Relaxed structures: C2/m CuAl(001) on F-43m LiAlGe(110)

2 cells of CuAl(001) on 2 of LiAlGe(110), with [010] along [1-10]; the film is strained by +3.6% and −0.2% in the plane and −0.8% along its normal. The learned potential PET-MAD placed the film on the substrate, for up to three pairs of terminations. DFT then relaxed up to 6 Å on each side of the interface, with the rest of the substrate held and the rest of the film rigid, and the same atoms of each slab alone.

The interface (52 Al, 30 Cu, 22 Ge and 22 Li atoms), relaxed in r2SCAN+rVV10:
126
Lattice="4.2082 0 0 0 11.9025 0 0 0 51.2" pbc="T T F"
Li 4.207 5.789 6.556
Li 4.207 11.741 6.556
Ge 2.103 1.437 6.778
Ge 2.103 7.388 6.778
Al 4.208 2.587 7.337
Al 4.208 8.538 7.337
Al 2.105 0.063 8.922
Al 2.105 6.014 8.922
Li 2.104 3.006 9.022
Ge 0.001 4.513 8.963
Li 2.104 8.957 9.022
Ge 0.001 10.464 8.963
Ge 2.104 1.478 11.107
Al 0 2.965 11.08
Li 0.001 5.945 11.089
Ge 2.104 7.429 11.107
Al 0 8.917 11.08
Li 0.001 11.896 11.089
Al 2.104 0 13.19
Li 2.104 2.976 13.19
Ge 0 4.463 13.19
Al 2.104 5.951 13.19
Li 2.104 8.927 13.19
Ge 0 10.415 13.19
Li 0 0 15.294
Ge 2.104 1.488 15.294
Al 0 2.976 15.294
Li 0 5.951 15.294
Ge 2.104 7.439 15.294
Al 0 8.927 15.294
Al 2.104 0 17.398
Li 2.104 2.976 17.398
Ge 0 4.463 17.398
Al 2.104 5.951 17.398
Li 2.104 8.927 17.398
Ge 0 10.415 17.398
Li 0 0 19.502
Ge 2.104 1.488 19.502
Al 0 2.976 19.502
Li 0 5.951 19.502
Ge 2.104 7.439 19.502
Al 0 8.927 19.502
Al 2.104 0 21.606
Li 2.104 2.976 21.606
Ge 0 4.463 21.606
Al 2.104 5.951 21.606
Li 2.104 8.927 21.606
Ge 0 10.415 21.606
Ge 2.125 1.508 23.705
Al 0.004 2.993 23.722
Li 4.19 5.948 23.706
Ge 2.081 7.459 23.705
Al 4.202 8.944 23.722
Li 0.016 11.899 23.706
Al 2.039 0.006 25.765
Ge 4.139 4.452 25.847
Al 2.165 5.957 25.765
Ge 0.066 10.403 25.847
Li 1.925 2.905 25.851
Li 2.28 8.857 25.852
Ge 1.351 1.357 28.039
Al 3.532 3.07 28.038
Ge 2.849 7.309 28.039
Al 0.669 9.021 28.038
Li 0.795 5.711 28.064
Li 3.405 11.662 28.064
Cu 1.296 3.422 29.489
Cu 3.09 5.189 29.528
Cu 2.905 9.374 29.49
Cu 1.11 11.139 29.527
Al 1.116 1.416 30.801
Al 3.082 7.368 30.801
Al 1.009 5.34 30.886
Al 3.19 11.292 30.886
Al 3.273 3.287 31.108
Al 0.926 9.239 31.108
Cu 3.167 1.225 32.402
Cu 3.13 5.516 32.373
Cu 1.031 7.176 32.401
Cu 1.069 11.468 32.374
Al 1.051 1.955 33.685
Cu 3.145 3.38 33.706
Al 1.04 4.808 33.731
Al 3.148 7.905 33.685
Cu 1.054 9.332 33.706
Al 3.159 10.759 33.731
Cu 3.152 1.198 34.956
Cu 3.151 5.544 35.011
Cu 1.048 7.149 34.956
Cu 1.047 11.495 35.011
Al 3.154 3.45 36.264
Al 1.05 9.401 36.264
Al 1.049 1.449 36.474
Al 3.153 7.4 36.474
Al 1.046 5.403 36.684
Al 3.151 11.355 36.684
Cu 1.048 3.307 37.934
Cu 3.152 9.258 37.934
Cu 3.152 1.702 37.991
Cu 1.048 7.653 37.991
Al 3.153 4.038 39.226
Al 1.049 9.99 39.226
Al 1.048 0.919 39.287
Cu 1.048 5.455 39.256
Al 3.152 6.87 39.287
Cu 3.152 11.406 39.256
Cu 3.15 1.67 40.545
Cu 1.048 3.271 40.533
Cu 1.046 7.621 40.545
Cu 3.152 9.222 40.533
Al 1.053 5.516 41.769
Al 3.157 11.467 41.769
Al 3.156 3.554 42.003
Al 1.052 9.505 42.003
Al 1.05 1.519 42.243
Al 3.155 7.47 42.243
Cu 1.043 3.839 43.593
Cu 3.147 5.36 43.577
Cu 3.147 9.79 43.593
Cu 1.043 11.311 43.577
Al 3.147 0.289 44.542
Al 1.043 6.241 44.542
Cu 1.041 1.638 44.708
Al 3.147 3.013 44.712
Cu 3.145 7.589 44.708
Al 1.043 8.965 44.712

The strained slab of C2/m CuAl(001) alone (30 Al and 30 Cu atoms), relaxed in r2SCAN+rVV10:
60
Lattice="4.2082 0 0 0 11.9025 0 0 0 28.8" pbc="T T F"
Cu 3.151 5.118 6.927
Cu 1.047 11.069 6.927
Cu 1.047 3.615 6.974
Cu 3.151 9.566 6.975
Al 1.047 5.807 7.763
Al 3.152 11.759 7.763
Al 1.047 1.452 7.965
Al 3.151 7.403 7.965
Al 3.152 3.204 8.305
Al 1.047 9.155 8.305
Cu 3.151 5.547 9.633
Cu 1.047 11.498 9.633
Cu 3.151 1.195 9.694
Cu 1.047 7.146 9.694
Al 1.047 1.979 10.859
Cu 3.151 3.406 10.901
Al 1.047 4.828 10.882
Al 3.151 7.931 10.859
Cu 1.047 9.357 10.901
Al 3.151 10.78 10.882
Cu 3.151 1.214 12.167
Cu 3.15 5.56 12.223
Cu 1.047 7.165 12.167
Cu 1.046 11.511 12.223
Al 3.153 3.466 13.475
Al 1.049 9.417 13.475
Al 1.048 1.464 13.685
Al 3.152 7.415 13.685
Al 1.046 5.419 13.895
Al 3.15 11.37 13.895
Cu 1.047 3.323 15.146
Cu 3.151 9.274 15.146
Cu 3.151 1.717 15.202
Cu 1.047 7.668 15.202
Al 3.152 4.054 16.437
Al 1.048 10.005 16.437
Al 1.047 0.935 16.498
Cu 1.047 5.47 16.468
Al 3.151 6.886 16.498
Cu 3.151 11.422 16.468
Cu 1.047 3.287 17.744
Cu 3.151 9.238 17.744
Cu 3.149 1.686 17.756
Cu 1.045 7.637 17.756
Al 1.052 5.531 18.98
Al 3.156 11.483 18.98
Al 3.155 3.569 19.214
Al 1.051 9.52 19.214
Al 1.05 1.534 19.454
Al 3.154 7.485 19.454
Cu 1.042 3.854 20.804
Cu 3.146 5.375 20.788
Cu 3.146 9.805 20.804
Cu 1.042 11.326 20.788
Al 3.146 0.305 21.753
Al 1.042 6.256 21.753
Cu 1.04 1.653 21.92
Al 3.146 3.029 21.924
Cu 3.144 7.605 21.92
Al 1.042 8.98 21.924

The interface (52 Al, 30 Cu, 22 Ge and 22 Li atoms), relaxed in r2SCAN+rVV10:
126
Lattice="4.2082 0 0 0 11.9025 0 0 0 51.84" pbc="T T F"
Li 4.207 5.789 6.812
Li 4.207 11.741 6.812
Ge 2.103 1.437 7.033
Ge 2.103 7.388 7.033
Al 4.208 2.587 7.592
Al 4.208 8.538 7.592
Al 2.105 0.063 9.177
Ge 0.001 4.513 9.219
Al 2.105 6.014 9.177
Ge 0.001 10.464 9.219
Li 2.104 3.006 9.277
Li 2.104 8.957 9.277
Al 0 2.965 11.335
Li 0.001 5.945 11.345
Al 0 8.917 11.335
Li 0.001 11.896 11.345
Ge 2.104 1.478 11.362
Ge 2.104 7.429 11.362
Al 2.104 0 13.445
Li 2.104 2.976 13.445
Ge 0 4.463 13.445
Al 2.104 5.951 13.445
Li 2.104 8.927 13.445
Ge 0 10.415 13.445
Li 0 0 15.549
Ge 2.104 1.488 15.549
Al 0 2.976 15.549
Li 0 5.951 15.549
Ge 2.104 7.439 15.549
Al 0 8.927 15.549
Al 2.104 0 17.653
Li 2.104 2.976 17.653
Ge 0 4.463 17.653
Al 2.104 5.951 17.653
Li 2.104 8.927 17.653
Ge 0 10.415 17.653
Li 0 0 19.757
Ge 2.104 1.488 19.757
Al 0 2.976 19.757
Li 0 5.951 19.757
Ge 2.104 7.439 19.757
Al 0 8.927 19.757
Al 2.104 0 21.861
Li 2.104 2.976 21.861
Ge 0 4.463 21.861
Al 2.104 5.951 21.861
Li 2.104 8.927 21.861
Ge 0 10.415 21.861
Li 0.025 0.008 23.957
Ge 2.12 1.498 23.964
Al 4.206 2.984 23.97
Li 4.177 5.96 23.957
Ge 2.081 7.449 23.964
Al 4.204 8.934 23.97
Li 1.995 3.008 26.026
Li 2.2 8.956 26.029
Al 2.132 0.005 26.063
Ge 4.131 4.522 26.079
Al 2.065 5.958 26.065
Ge 0.066 10.472 26.078
Al 3.939 2.843 27.964
Al 0.249 8.8 27.969
Ge 1.831 1.453 28.122
Ge 2.357 7.403 28.13
Li 0.307 5.613 28.599
Li 3.879 11.57 28.599
Cu 1.05 3.177 29.985
Cu 3.116 9.132 29.978
Cu 3.136 1.735 30.106
Cu 1.031 7.685 30.105
Al 3.164 4.047 31.083
Al 1 9.999 31.081
Al 1.029 0.86 31.2
Cu 1.042 5.411 31.213
Al 3.135 6.81 31.196
Cu 3.123 11.363 31.211
Cu 3.131 1.63 32.529
Cu 1.054 3.253 32.489
Cu 1.031 7.581 32.528
Cu 3.107 9.203 32.484
Al 1.035 5.506 33.775
Al 3.124 11.456 33.774
Al 3.143 3.525 33.953
Al 1.017 9.476 33.952
Al 1.017 1.486 34.195
Al 3.143 7.438 34.195
Cu 3.133 5.357 35.434
Cu 1.028 11.308 35.434
Cu 1.028 3.751 35.491
Cu 3.132 9.703 35.491
Al 3.133 0.137 36.725
Al 1.029 6.088 36.725
Cu 1.028 1.553 36.756
Al 3.132 2.969 36.786
Cu 3.132 7.504 36.756
Al 1.028 8.92 36.786
Cu 3.132 5.306 38.021
Cu 1.028 11.258 38.021
Cu 1.027 3.701 38.077
Cu 3.131 9.652 38.077
Al 1.03 1.607 39.329
Al 3.135 7.558 39.329
Al 1.029 5.557 39.539
Al 3.133 11.508 39.539
Al 3.131 3.56 39.749
Al 1.027 9.512 39.749
Cu 3.132 1.47 41.002
Cu 3.129 5.807 41.013
Cu 1.028 7.421 41.002
Cu 1.025 11.758 41.013
Al 1.028 2.204 42.247
Al 3.132 8.155 42.247
Cu 3.126 3.64 42.285
Al 1.026 5.068 42.302
Cu 1.022 9.591 42.285
Al 3.13 11.019 42.302
Cu 3.133 1.458 43.618
Cu 3.131 5.824 43.644
Cu 1.029 7.409 43.618
Cu 1.027 11.775 43.644
Al 3.132 3.641 44.872
Al 1.028 9.592 44.872
Al 1.028 1.922 45.071
Al 1.025 5.382 45.097
Al 3.132 7.873 45.071
Al 3.13 11.333 45.097

The strained slab of C2/m CuAl(001) alone (30 Al and 30 Cu atoms), relaxed in r2SCAN+rVV10:
60
Lattice="4.2082 0 0 0 11.9025 0 0 0 28" pbc="T T F"
Cu 3.127 1.826 6.497
Cu 1.023 3.141 6.492
Cu 1.023 7.777 6.497
Cu 3.127 9.092 6.492
Al 1.023 0.901 7.512
Al 3.127 4.089 7.469
Al 3.127 6.852 7.512
Al 1.023 10.041 7.469
Cu 1.023 5.462 7.642
Cu 3.127 11.413 7.642
Cu 3.126 1.659 8.957
Cu 1.021 3.32 8.961
Cu 1.022 7.61 8.957
Cu 3.126 9.271 8.961
Al 1.021 5.554 10.194
Al 3.125 11.506 10.194
Al 3.125 3.574 10.342
Al 1.021 9.525 10.342
Al 1.022 1.502 10.564
Al 3.125 7.453 10.564
Cu 3.126 5.396 11.835
Cu 1.022 11.347 11.835
Cu 1.021 3.79 11.892
Cu 3.125 9.742 11.892
Al 3.126 0.176 13.126
Al 1.022 6.127 13.126
Cu 1.021 1.592 13.157
Al 3.125 3.008 13.187
Cu 3.125 7.544 13.157
Al 1.021 8.959 13.187
Cu 3.125 5.346 14.422
Cu 1.021 11.297 14.422
Cu 1.02 3.74 14.477
Cu 3.124 9.692 14.477
Al 1.023 1.646 15.73
Al 3.127 7.598 15.73
Al 1.022 5.596 15.94
Al 3.126 11.547 15.94
Al 3.124 3.6 16.15
Al 1.02 9.551 16.15
Cu 3.125 1.509 17.403
Cu 3.122 5.846 17.414
Cu 1.021 7.46 17.403
Cu 1.018 11.797 17.414
Al 1.021 2.244 18.648
Al 3.125 8.195 18.648
Cu 3.119 3.679 18.686
Al 1.019 5.107 18.703
Cu 1.015 9.631 18.686
Al 3.123 11.058 18.703
Cu 3.126 1.497 20.019
Cu 3.124 5.863 20.044
Cu 1.022 7.448 20.019
Cu 1.02 11.814 20.044
Al 3.126 3.68 21.273
Al 1.021 9.632 21.273
Al 1.02 1.961 21.472
Al 1.018 5.421 21.498
Al 3.125 7.912 21.472
Al 3.123 11.373 21.498

The interface (52 Al, 30 Cu, 22 Ge and 22 Li atoms), relaxed in r2SCAN+rVV10:
126
Lattice="4.2082 0 0 0 11.9025 0 0 0 51.84" pbc="T T F"
Li 4.207 5.789 6.628
Li 4.207 11.741 6.628
Ge 2.103 1.437 6.85
Ge 2.103 7.388 6.85
Al 4.208 2.587 7.409
Al 4.208 8.538 7.409
Al 2.105 0.063 8.994
Ge 0.001 4.513 9.036
Al 2.105 6.014 8.994
Ge 0.001 10.464 9.036
Li 2.104 3.006 9.094
Li 2.104 8.957 9.094
Ge 2.104 1.478 11.179
Al 0 2.965 11.152
Li 0.001 5.945 11.161
Ge 2.104 7.429 11.179
Al 0 8.917 11.152
Li 0.001 11.896 11.161
Al 2.104 0 13.262
Li 2.104 2.976 13.262
Ge 0 4.463 13.262
Al 2.104 5.951 13.262
Li 2.104 8.927 13.262
Ge 0 10.415 13.262
Li 0 0 15.366
Ge 2.104 1.488 15.366
Al 0 2.976 15.366
Li 0 5.951 15.366
Ge 2.104 7.439 15.366
Al 0 8.927 15.366
Al 2.104 0 17.47
Li 2.104 2.976 17.47
Ge 0 4.463 17.47
Al 2.104 5.951 17.47
Li 2.104 8.927 17.47
Ge 0 10.415 17.47
Li 0 0 19.574
Ge 2.104 1.488 19.574
Al 0 2.976 19.574
Li 0 5.951 19.574
Ge 2.104 7.439 19.574
Al 0 8.927 19.574
Al 2.104 0 21.678
Li 2.104 2.976 21.678
Ge 0 4.463 21.678
Al 2.104 5.951 21.678
Li 2.104 8.927 21.678
Ge 0 10.415 21.678
Ge 2.112 1.483 23.782
Al 4.194 2.967 23.779
Li 4.188 5.95 23.769
Ge 2.097 7.434 23.782
Al 0.014 8.918 23.778
Li 0.021 11.901 23.769
Li 2.037 2.979 25.862
Ge 4.124 4.48 25.874
Al 2.029 5.926 25.882
Li 2.172 8.93 25.862
Ge 0.085 10.431 25.873
Al 2.18 11.877 25.881
Ge 2.037 1.456 27.946
Al 4.205 2.918 27.884
Ge 2.173 7.408 27.947
Al 0.004 8.869 27.884
Li 0.145 5.777 28.195
Li 4.066 11.729 28.19
Cu 3.179 2.41 30.139
Cu 1.032 8.362 30.138
Al 1.008 3.859 30.224
Al 3.202 9.813 30.223
Al 1.159 1.026 30.351
Al 3.052 6.979 30.352
Cu 3.278 0.209 31.429
Cu 3.071 4.599 31.413
Cu 0.933 6.16 31.428
Cu 1.14 10.55 31.415
Al 3.162 2.307 32.661
Al 1.045 8.258 32.661
Al 0.988 4.326 32.944
Al 3.221 10.277 32.944
Al 1.111 0.361 33.178
Al 3.096 6.312 33.178
Cu 1.045 2.444 34.381
Cu 3.127 4.048 34.407
Cu 3.166 8.395 34.381
Cu 1.083 9.999 34.406
Cu 1.053 0.287 35.702
Al 3.158 1.704 35.671
Al 1.053 4.823 35.732
Cu 3.157 6.238 35.702
Al 1.054 7.655 35.671
Al 3.157 10.774 35.732
Cu 1.053 2.485 36.967
Cu 3.156 4.09 37.022
Cu 3.157 8.436 36.967
Cu 1.052 10.042 37.022
Al 1.055 0.233 38.275
Al 3.159 6.184 38.275
Al 3.158 2.235 38.485
Al 1.054 8.186 38.485
Al 1.052 4.231 38.695
Al 3.156 10.182 38.695
Cu 3.157 0.376 39.946
Cu 1.053 6.327 39.946
Cu 1.053 1.982 40.002
Cu 3.157 7.933 40.002
Al 3.157 2.755 41.294
Cu 1.05 4.169 41.261
Al 3.157 5.583 41.264
Al 1.053 8.706 41.294
Cu 3.154 10.12 41.261
Al 1.053 11.534 41.264
Cu 3.156 0.369 42.521
Cu 1.05 1.971 42.473
Cu 1.052 6.321 42.521
Cu 3.155 7.923 42.473
Al 1.051 3.995 43.856
Al 3.155 9.946 43.856
Al 3.155 2.189 44.193
Al 1.051 8.14 44.193
Al 1.055 0.458 44.267
Al 3.159 6.409 44.267
Cu 3.156 4.313 45.238
Cu 1.052 10.264 45.238
Cu 1.055 5.882 45.292
Cu 3.159 11.833 45.292

The strained slab of C2/m CuAl(001) alone (30 Al and 30 Cu atoms), relaxed in r2SCAN+rVV10:
60
Lattice="4.2082 0 0 0 11.9025 0 0 0 28.8" pbc="T T F"
Cu 3.159 2.399 6.885
Al 1.055 3.765 6.901
Cu 1.055 8.35 6.885
Al 3.159 9.716 6.901
Al 1.055 1.053 7.065
Al 3.159 7.004 7.065
Cu 3.16 0.176 8.019
Cu 3.16 4.582 7.982
Cu 1.056 6.128 8.019
Cu 1.056 10.534 7.982
Al 3.161 2.269 9.35
Al 1.057 8.22 9.35
Al 1.056 4.305 9.583
Al 3.16 10.256 9.583
Al 1.056 0.32 9.81
Al 3.161 6.271 9.81
Cu 1.057 2.42 11.039
Cu 3.161 8.371 11.039
Cu 3.161 4.026 11.055
Cu 1.057 9.977 11.055
Cu 1.058 0.255 12.332
Al 3.163 1.672 12.302
Cu 3.162 6.207 12.332
Al 1.058 7.623 12.302
Al 1.057 4.791 12.363
Al 3.162 10.742 12.363
Cu 1.058 2.453 13.598
Cu 3.162 8.405 13.598
Cu 3.16 4.059 13.653
Cu 1.056 10.01 13.653
Al 1.06 0.201 14.906
Al 3.164 6.153 14.906
Al 3.163 2.203 15.116
Al 1.059 8.154 15.116
Al 1.056 4.199 15.326
Al 3.16 10.151 15.326
Cu 3.162 0.344 16.576
Cu 1.057 1.95 16.633
Cu 1.058 6.295 16.576
Cu 3.161 7.901 16.633
Al 3.162 2.724 17.925
Cu 1.055 4.137 17.891
Al 3.162 5.551 17.895
Al 1.058 8.675 17.925
Cu 3.159 10.088 17.891
Al 1.058 11.503 17.895
Cu 1.055 1.94 19.104
Cu 3.159 7.891 19.104
Cu 3.16 0.338 19.152
Cu 1.056 6.289 19.152
Al 1.055 3.963 20.487
Al 3.159 9.915 20.487
Al 3.16 2.157 20.824
Al 1.056 8.109 20.824
Al 1.059 0.426 20.897
Al 3.163 6.378 20.897
Cu 3.16 4.281 21.869
Cu 1.06 5.85 21.922
Cu 1.056 10.232 21.869
Cu 3.164 11.802 21.922
